Relaxed structures: Fm-3m BaTe(100) on Fm-3m Rb2Te(111)

6 cells of BaTe(100) on 5 of Rb2Te(111), with [01-1] along [1-21]; the film is strained by +4.7% and +0.8% in the plane and −0.6% along its normal. The learned potential PET-MAD placed the film on the substrate, for up to three pairs of terminations. DFT then relaxed up to 6 Å on each side of the interface, with the rest of the substrate held and the rest of the film rigid, and the same atoms of each slab alone.

The interface (36 Ba, 40 Rb and 56 Te atoms), relaxed in r2SCAN+rVV10:
132
Lattice="0 10.3962 0 -15.0056 -5.1981 0 0 0 50.4" pbc="T T F"
Rb -9.005 -1.728 6.592
Rb -12.007 3.47 6.592
Rb -6.004 3.47 6.592
Rb -0.002 3.47 6.592
Rb -3.003 8.668 6.592
Te -12.007 0.004 7.773
Te -6.004 0.005 7.773
Te -0.002 0.004 7.773
Te -9.006 5.203 7.773
Te -3.003 5.203 7.773
Rb -12 -3.458 9.04
Rb -15.002 1.74 9.04
Rb -8.999 1.74 9.04
Rb -2.997 1.74 9.04
Rb -5.998 6.938 9.04
Rb -12.005 0 11.476
Rb -6.002 0 11.476
Rb 0 0 11.476
Rb -9.003 5.198 11.476
Rb -3.001 5.198 11.476
Te -12.005 -3.465 12.701
Te -9.003 1.733 12.701
Te -3.001 1.733 12.701
Te -6.002 6.931 12.701
Te 0 6.931 12.701
Rb -9.003 -1.733 13.926
Rb -12.005 3.465 13.926
Rb -6.002 3.465 13.926
Rb 0 3.465 13.926
Rb -3.001 8.664 13.926
Rb -12.005 -3.465 16.376
Rb -9.003 1.733 16.376
Rb -3.001 1.733 16.376
Rb -6.002 6.931 16.376
Rb 0 6.931 16.376
Te -9.003 -1.733 17.602
Te -12.005 3.465 17.602
Te -6.002 3.465 17.602
Te 0 3.465 17.602
Te -3.001 8.664 17.602
Rb -12.005 0 18.827
Rb -6.002 0 18.827
Rb 0 0 18.827
Rb -9.003 5.198 18.827
Rb -3.001 5.198 18.827
Rb -8.968 -1.714 21.256
Rb -12.011 3.415 21.304
Rb -6.047 3.44 21.3
Rb -0.016 3.512 21.253
Rb -2.955 8.617 21.314
Te -11.974 -0.022 22.381
Te -5.911 -0.006 22.491
Te -14.966 5.181 22.487
Te -9.068 5.185 22.489
Te -3.082 5.187 22.477
Rb -12.026 -3.408 23.152
Rb -2.907 1.776 23.18
Rb -6.101 6.978 23.22
Rb -8.974 1.788 23.368
Rb -14.978 1.805 23.468
Ba -4.83 -0.255 26.336
Te -12.2 2.358 26.312
Ba -14.719 4.965 26.32
Ba -9.613 4.959 26.31
Te -7.188 2.379 26.413
Ba -4.517 4.925 26.382
Te -2.161 7.576 26.378
Te -12.193 -2.881 26.549
Ba -9.793 -0.32 26.544
Te -2.161 2.335 26.511
Te -7.211 7.557 26.473
Ba -14.639 -0.345 26.601
Ba -12.185 2.389 29.85
Te -14.678 -0.258 29.928
Te -9.704 -0.255 29.905
Te -4.71 -0.258 29.852
Ba -2.2 2.305 29.926
Ba -7.178 2.361 29.874
Te -14.693 4.938 29.867
Te -9.673 4.937 29.858
Te -4.656 4.943 29.857
Ba -7.173 7.519 29.904
Ba -2.192 7.573 29.864
Ba -12.181 -2.911 29.951
Te -12.187 -2.856 33.379
Ba -14.688 -0.257 33.379
Ba -9.686 -0.257 33.379
Ba -4.685 -0.257 33.379
Te -12.187 2.342 33.379
Te -7.185 2.342 33.379
Te -2.183 2.342 33.379
Ba -14.688 4.941 33.379
Ba -9.686 4.941 33.379
Ba -4.685 4.941 33.379
Te -7.185 7.54 33.379
Te -2.183 7.54 33.379
Ba -12.187 -2.856 36.869
Te -14.688 -0.257 36.869
Te -9.686 -0.257 36.869
Te -4.685 -0.257 36.869
Ba -12.187 2.342 36.869
Ba -7.185 2.342 36.869
Ba -2.183 2.342 36.869
Te -14.688 4.941 36.869
Te -9.686 4.941 36.869
Te -4.685 4.941 36.869
Ba -7.185 7.54 36.869
Ba -2.183 7.54 36.869
Te -12.187 -2.852 40.348
Te -12.187 2.347 40.348
Te -7.185 2.347 40.348
Te -2.183 2.347 40.348
Te -7.185 7.545 40.348
Te -2.183 7.545 40.348
Ba -14.68 -0.251 40.37
Ba -9.678 -0.251 40.37
Ba -4.676 -0.251 40.37
Ba -14.68 4.947 40.37
Ba -9.678 4.947 40.37
Ba -4.676 4.947 40.37
Ba -12.18 -2.854 43.742
Ba -12.18 2.344 43.742
Ba -7.178 2.344 43.742
Ba -2.177 2.344 43.742
Ba -7.178 7.542 43.742
Ba -2.177 7.542 43.742
Te -14.684 -0.253 43.822
Te -9.682 -0.253 43.822
Te -4.681 -0.253 43.822
Te -14.684 4.945 43.822
Te -9.682 4.945 43.822
Te -4.681 4.945 43.822

The strained slab of Fm-3m BaTe(100) alone (36 Ba and 36 Te atoms), relaxed in r2SCAN+rVV10:
72
Lattice="0 10.3962 0 -15.0056 -5.1981 0 0 0 30.72" pbc="T T F"
Te -12.188 -2.855 6.661
Ba -14.681 -0.268 6.741
Ba -9.681 -0.259 6.74
Ba -4.68 -0.262 6.742
Te -12.187 2.341 6.662
Te -7.185 2.342 6.665
Te -2.183 2.338 6.662
Ba -14.686 4.932 6.741
Ba -9.683 4.936 6.74
Ba -4.681 4.936 6.744
Te -7.185 7.539 6.663
Te -2.184 7.539 6.659
Ba -12.188 -2.864 10.113
Te -14.69 -0.257 10.136
Te -9.69 -0.257 10.135
Te -4.687 -0.256 10.136
Ba -12.187 2.336 10.115
Ba -7.185 2.341 10.114
Ba -2.182 2.34 10.114
Te -14.688 4.941 10.135
Te -9.69 4.938 10.134
Te -4.687 4.941 10.135
Ba -7.185 7.538 10.115
Ba -2.184 7.54 10.115
Te -12.19 -2.86 13.618
Ba -14.691 -0.261 13.618
Ba -9.689 -0.261 13.618
Ba -4.687 -0.261 13.618
Te -12.19 2.338 13.618
Te -7.188 2.338 13.618
Te -2.186 2.338 13.618
Ba -14.691 4.937 13.618
Ba -9.689 4.937 13.618
Ba -4.687 4.937 13.618
Te -7.188 7.536 13.618
Te -2.186 7.536 13.618
Ba -12.19 -2.86 17.108
Te -14.691 -0.261 17.108
Te -9.689 -0.261 17.108
Te -4.687 -0.261 17.108
Ba -12.19 2.338 17.108
Ba -7.188 2.338 17.108
Ba -2.186 2.338 17.108
Te -14.691 4.937 17.108
Te -9.689 4.937 17.108
Te -4.687 4.937 17.108
Ba -7.188 7.536 17.108
Ba -2.186 7.536 17.108
Te -12.189 -2.856 20.588
Ba -14.683 -0.255 20.609
Ba -9.681 -0.255 20.609
Ba -4.679 -0.255 20.609
Te -12.189 2.342 20.588
Te -7.188 2.342 20.588
Te -2.186 2.342 20.588
Ba -14.683 4.943 20.609
Ba -9.681 4.943 20.609
Ba -4.679 4.943 20.609
Te -7.188 7.54 20.588
Te -2.186 7.54 20.588
Ba -12.183 -2.859 23.981
Ba -12.183 2.339 23.981
Ba -7.181 2.339 23.981
Ba -2.179 2.339 23.981
Ba -7.181 7.537 23.981
Ba -2.179 7.538 23.981
Te -14.687 -0.258 24.061
Te -9.685 -0.258 24.061
Te -4.683 -0.258 24.061
Te -14.687 4.94 24.061
Te -9.685 4.94 24.061
Te -4.683 4.94 24.061
